Relaxed surfaces of Pt2La2O7 (Fd-3m)

Miller indices refer to the conventional cell with roughly a = 10.5 Å. A slab's termination, or an adsorbate's site, needn't be the most stable one. Unless it was free, the lattice is the bulk crystal's, which may come from another functional.

A (111) slab (8 La, 28 O and 8 Pt atoms), relaxed in r2SCAN with the first 18 atoms held:
44
Lattice="7.4534 0 0 -3.7267 6.4549 0 0 0 26.29" pbc="T T F"
La 0 2.152 11.357
La 3.727 2.152 11.357
Pt -1.863 5.379 11.357
La 1.863 5.379 11.357
O 5.59 1.076 12.118
O 1.863 0.699 12.384
O -0.327 4.492 12.384
O 4.053 4.492 12.384
O 0.327 2.34 13.906
O 3.4 2.34 13.906
O 1.863 5.002 13.906
Pt 1.863 1.076 14.4
La 5.59 1.076 14.4
Pt 0 4.303 14.4
Pt 3.727 4.303 14.4
O -1.863 3.605 14.894
O -3.4 6.266 14.894
O -0.327 6.266 14.894
O 1.863 0.671 7.893
O -0.351 4.506 7.893
O 4.078 4.506 7.893
La 1.863 3.227 8.128
Pt -1.863 3.295 8.396
Pt -3.669 6.421 8.396
Pt -0.058 6.421 8.396
O -0.285 1.987 8.8
O 4.011 1.987 8.8
O 1.863 5.708 8.8
O 1.863 3.227 10.389
O -1.863 3.593 10.409
O -3.41 6.272 10.409
O -0.317 6.272 10.409
O 1.863 1.432 16.346
O 0.308 4.125 16.346
O 3.418 4.125 16.346
O 5.59 1.076 16.688
Pt 1.863 3.227 17.312
La -1.863 3.248 17.542
La -3.709 6.444 17.542
La -0.018 6.444 17.542
O 0.345 2.351 18.263
O 3.382 2.351 18.263
O 1.863 4.981 18.263
O -1.863 5.379 18.294

A (211) slab (20 La, 70 O and 20 Pt atoms), relaxed in r2SCAN:
110
Lattice="7.4534 0 0 0 18.2571 0 0 0 26.3981" pbc="T T F"
O 0.275 8.902 7.363
O 3.191 9.269 7.784
La 4.681 3.698 8.259
O 3.405 5.431 8.32
O 5.083 11.144 8.282
O 6.885 4.973 8.399
Pt 1.66 8.379 8.507
La 5.698 8.736 8.454
O 2.781 2.235 8.749
O 1.96 16.173 8.714
La 1.952 0.171 8.777
Pt 3.282 10.945 8.827
O 5.656 16.359 9.062
O 0.226 7.727 9.661
O 3.363 12.747 9.737
Pt 5.628 18.234 9.687
O 5.605 1.886 9.804
O 5.423 6.655 9.75
O 0.379 12.945 9.821
O 2.971 7.863 9.912
La 0.119 15.315 9.926
La 3.738 15.327 9.922
Pt 7.228 5.827 10.09
O 0.065 18.048 10.143
Pt 3.616 6.014 10.183
O 3.766 17.931 10.191
O 1.955 10.571 10.301
O 4.131 4.064 10.536
O 5.707 9.731 10.643
O 1.73 5.422 10.694
La 5.743 12.156 10.69
O 7.138 3.984 10.78
La 1.912 2.973 10.946
O 5.616 14.422 11.005
Pt 1.862 12.388 11.057
Pt 5.609 2.969 11.423
O 1.94 14.316 11.446
O 1.891 0.582 11.655
La 0.053 9.075 11.92
La 3.754 9.177 11.917
O 7.133 6.59 11.992
O 3.961 6.621 12.062
Pt 0.066 0.006 12.244
O 4.022 1.985 12.18
O 0.312 11.765 12.203
O 3.477 11.78 12.19
Pt 3.714 -0.001 12.26
O 7.14 1.976 12.25
O 3.426 16.245 12.307
O 0.4 16.251 12.285
O 5.621 17.746 12.9
O 5.584 4.044 13.101
O 1.916 8.455 13.141
La 1.822 6.086 13.199
Pt 5.564 6.086 13.199
Pt 1.914 15.214 13.199
La 5.637 15.214 13.199
O 1.916 3.717 13.257
O 5.584 8.127 13.298
O 5.621 12.682 13.498
O 7.14 10.196 14.148
Pt 3.714 12.172 14.138
O 0.4 14.178 14.113
O 3.426 14.183 14.091
O 0.312 0.407 14.195
O 3.477 0.391 14.208
O 4.022 10.186 14.218
Pt 0.066 12.165 14.155
O 3.961 5.55 14.337
O 7.133 5.581 14.406
La 3.754 2.995 14.481
La 0.053 3.097 14.479
O 1.891 11.589 14.744
Pt 5.609 9.202 14.975
O 1.94 16.112 14.952
Pt 1.862 18.04 15.341
O 5.616 16.007 15.393
La 1.912 9.198 15.452
O 7.138 8.187 15.618
La 5.743 0.016 15.709
O 1.73 6.749 15.704
O 5.707 2.441 15.755
O 4.131 8.107 15.862
O 1.955 1.6 16.097
Pt 3.616 6.157 16.215
O 3.766 12.497 16.207
Pt 7.228 6.345 16.308
O 0.065 12.381 16.255
O 2.971 4.309 16.486
La 0.119 15.114 16.472
La 3.738 15.101 16.476
O 5.423 5.516 16.648
O 5.605 10.286 16.594
O 0.379 17.484 16.578
O 0.226 4.444 16.737
Pt 5.628 12.195 16.711
O 3.363 17.681 16.662
O 5.656 14.07 17.336
Pt 3.282 1.227 17.571
O 2.781 9.936 17.649
La 1.952 12 17.621
O 1.96 14.256 17.685
La 5.698 3.435 17.945
Pt 1.66 3.792 17.891
O 6.885 7.199 17.999
O 5.083 1.027 18.116
O 3.405 6.74 18.078
La 4.681 8.473 18.139
O 3.191 2.903 18.614
O 0.275 3.269 19.035

A (331) slab (20 La, 70 O and 20 Pt atoms), relaxed in r2SCAN with the first 44 atoms held:
110
Lattice="7.4534 0 0 3.7267 16.2444 0 0 0 28.5476" pbc="T T F"
O 5.59 3.847 11.946
O 1.863 3.398 12.052
O 4.053 9.33 12.232
O 7.127 9.33 12.232
O 5.59 0.833 12.656
Pt 0 0 12.853
Pt 3.727 0 12.853
La 1.863 8.122 12.853
Pt 5.59 8.122 12.853
O 5.59 15.412 13.049
O 4.053 6.915 13.473
O 7.127 6.915 13.473
O 9.317 12.847 13.654
O 5.59 12.397 13.76
O 3.4 1.635 14.046
O 7.78 1.635 14.046
Pt 1.863 2.992 14.062
La 5.59 2.992 14.062
O 3.4 4.35 14.078
O 7.78 4.35 14.078
La 3.727 11.115 14.062
La 7.453 11.115 14.062
O 9.317 9.832 14.364
O 5.59 9.382 14.47
O 7.78 15.314 14.651
O 10.853 15.314 14.651
O 1.863 6.817 15.075
Pt 3.727 5.985 15.271
Pt 7.453 5.985 15.271
La 5.59 14.107 15.271
Pt 9.317 14.107 15.271
O 5.59 5.152 15.467
O 3.4 12.899 15.891
O 7.78 12.899 15.891
O 1.863 2.587 16.072
O 5.59 2.137 16.178
La 3.727 0.855 16.48
La 7.453 0.855 16.48
O 4.053 7.62 16.464
O 7.127 7.62 16.464
Pt 5.59 8.977 16.48
La 9.317 8.977 16.48
O 4.053 10.335 16.496
O 7.127 10.335 16.496
O 4.108 6.598 7.914
O 7.072 6.598 7.914
O 1.863 5.319 8.196
Pt 3.725 4.831 8.632
Pt 7.456 4.831 8.632
Pt 5.59 7.684 8.578
O 5.59 0.42 8.787
La 1.863 7.617 8.923
O 1.863 0.767 8.973
O 5.59 4.337 9.031
O 4.046 8.828 9.129
O 7.134 8.828 9.129
La 3.722 15.406 9.287
La 7.458 15.406 9.287
O 5.59 14.091 9.4
O 9.317 13.782 9.701
O 3.382 3.236 9.799
O 7.798 3.237 9.8
La 5.59 2.136 10.265
O 5.59 10.996 10.27
Pt 1.863 2.079 10.457
Pt 3.787 10.216 10.471
Pt 7.394 10.216 10.471
O 9.317 9.44 10.614
O 0.305 0.932 11.088
O 3.421 0.932 11.088
O 1.863 6.553 11.054
O 5.59 6.823 11.337
La 5.59 13.178 11.469
Pt 9.317 13.293 11.638
La 3.737 5.175 11.698
La 7.443 5.175 11.697
O 3.4 11.891 11.651
O 7.781 11.891 11.651
O 3.414 14.613 11.68
O 7.766 14.613 11.68
O 9.317 15.393 16.769
O 5.59 15.717 16.916
O 3.397 5.144 17.027
O 7.783 5.144 17.027
O 5.59 12.802 17.531
Pt 1.863 3.927 17.595
Pt 3.73 11.959 17.694
Pt 7.45 11.959 17.694
La 5.59 3.834 17.836
O 9.317 11.134 17.899
O 3.385 2.823 18.157
O 7.796 2.823 18.157
O 5.59 8.466 18.385
Pt 9.317 14.815 18.627
O 9.317 8.272 18.684
O 7.747 16.048 18.737
O 10.886 16.048 18.737
O 3.345 13.516 18.857
O 7.835 13.516 18.857
La 3.708 6.78 19.038
La 7.473 6.779 19.038
La 5.59 14.836 18.965
O 1.863 5.236 19.153
O 5.59 5.547 19.31
O 4.101 11.024 19.408
O 7.079 11.024 19.408
Pt 5.59 9.776 19.813
La 9.317 9.989 20.09
O 4.002 8.717 20.507
O 7.178 8.717 20.507

A (110) slab (12 La, 42 O and 12 Pt atoms), relaxed in r2SCAN with the first 32 atoms held:
66
Lattice="7.4534 0 0 0 10.5408 0 0 0 26.8202" pbc="T T F"
La 0 0 11.547
La 3.727 0 11.547
O 5.59 1.318 11.547
O 1.863 1.78 11.547
O 5.59 4.415 11.547
Pt 0 5.27 11.547
Pt 3.727 5.27 11.547
O 1.863 6.126 11.547
O 5.59 8.761 11.547
O 1.863 9.223 11.547
O 0.327 3.953 13.083
O 3.4 3.953 13.083
O 4.053 6.588 13.083
O 7.127 6.588 13.083
Pt 1.863 2.635 13.41
La 5.59 2.635 13.41
La 1.863 7.906 13.41
Pt 5.59 7.906 13.41
O 0.327 1.318 13.737
O 3.4 1.318 13.737
O 4.053 9.223 13.737
O 7.127 9.223 13.737
Pt 0 0 15.273
Pt 3.727 0 15.273
O 5.59 0.856 15.273
O 1.863 3.491 15.273
O 5.59 3.953 15.273
La 0 5.27 15.273
La 3.727 5.27 15.273
O 1.863 6.588 15.273
O 5.59 7.05 15.273
O 1.863 9.685 15.273
Pt 0 0 8.543
Pt 3.727 0 8.543
O 5.59 0.673 8.527
O 1.863 9.867 8.527
O 0.377 1.917 8.717
O 3.35 1.917 8.717
O 4.104 8.624 8.717
O 7.077 8.624 8.717
La 5.59 2.912 9.546
La 1.863 7.629 9.546
Pt 1.863 2.764 9.698
Pt 5.59 7.777 9.698
O 0.277 3.914 10.148
O 3.45 3.914 10.148
O 4.003 6.627 10.148
O 7.177 6.627 10.148
O 0.295 1.281 16.758
O 3.431 1.281 16.758
O 4.022 9.26 16.758
O 7.158 9.26 16.758
Pt 1.863 2.56 17.062
Pt 5.59 7.98 17.062
La 5.59 2.807 17.378
O 0.368 3.796 17.364
O 3.359 3.796 17.364
O 4.095 6.745 17.364
O 7.085 6.745 17.364
La 1.863 7.734 17.378
O 1.863 1.646 18.814
O 5.59 8.895 18.814
La 0 0 18.866
La 3.727 0 18.866
O 5.59 1.347 19.09
O 1.863 9.194 19.09
